Crystal record: CuAgS4O10 (P-1)

This crystal was derived from AgSe2O5 (C2/c; itself a constructed crystal) by replacing 50% of the Ag by Cu in an ordered pattern, then replacing Se by S.

rVV10: plane-wave DFT (our DFT code), gave the structure
HSE06+D3(BJ): hybrid DFT (VASP), at the rVV10 geometry

Computing times, on virtual CPUs of a shared AMD EPYC server
Method | k-points | One run
rVV10 (our DFT code) | 6×6×4 | 90 s on 1 CPU
r2SCAN+D3(BJ) (our DFT code) | 6×6×4 | 86 s on 1 CPU
HISS (our DFT code) | 3×3×2 | 78 s on 1 CPU
HSE06+D3(BJ) (VASP) | 3×3×2 | not given
PBEsol+DMFT (w2dynamics) | 8×6×4 | not given
One run is the wall time to compute the 16-atom cell from scratch, at fixed geometry with those k-points, plus any analysis of its bands, orbitals and charges, which differs between methods. DMFT's k-points and times are for primitive cells, which can have fewer atoms, and one run covers its bands and all the iterations of its loop.

The cell's proportions changed by 23% as it relaxed. The formation energy's elemental references include the S8 molecule. The geometry comes from the rVV10 functional, which tends to make lattice constants too large, by up to about 3%.

The crystal is triclinic (P-1). Its primitive cell in extended XYZ format, in Å:
16
Lattice="6.2255 -2.1634 -0.0473 6.4787 2.7494 -0.1038 -3.0568 -0.2054 7.8006" pbc="T T T"
O 5.59 0.725 1.829
O 4.058 -0.344 5.82
O 7.317 -1.03 1.088
O 2.33 1.41 6.562
O 3.604 -0.894 2.353
O 6.043 1.275 5.296
O 6.513 -1.029 3.458
O 3.134 1.41 4.191
O 4.69 -0.994 0.1
O 4.958 1.374 7.55
S 6.985 -0.183 2.317
S 2.663 0.564 5.333
S 4.12 -0.103 1.202
S 5.527 0.484 6.447
Cu 0 0 0
Ag -1.528 -0.103 3.9

At 0 K, rVV10 finds no imaginary vibration at the zone centre.

Method | Band gap (eV) | Formation energy (eV/atom) | Volume per atom (Å³) | Bulk modulus (GPa)
rVV10 | 0.05 | −0.985 | 15.11 | 18
HSE06+D3(BJ) | 0.25 | n/a | n/a | n/a

The rVV10 gap is so narrow that the bands may be crossed or inverted. Local-orbital vdW-DF-C09 in the program SIESTA has no result, as its relaxation didn't settle in 14 steps. The hybrid HSE06+D3(BJ) in our DFT code has no result, as it relaxes the crystal to another structure. Dynamical mean-field theory (PBEsol+DMFT in w2dynamics; U = 9.4 eV and J = 0.98 eV on Cu d; a static U of 8 eV on O p and 3 eV on S p) describes the paramagnet at 600 K. Such results depend on U and J, and some true Mott insulators stay metals. The paramagnet is a semimetal, or has a gap too narrow to survive at this temperature. It has no large unscreened d moment.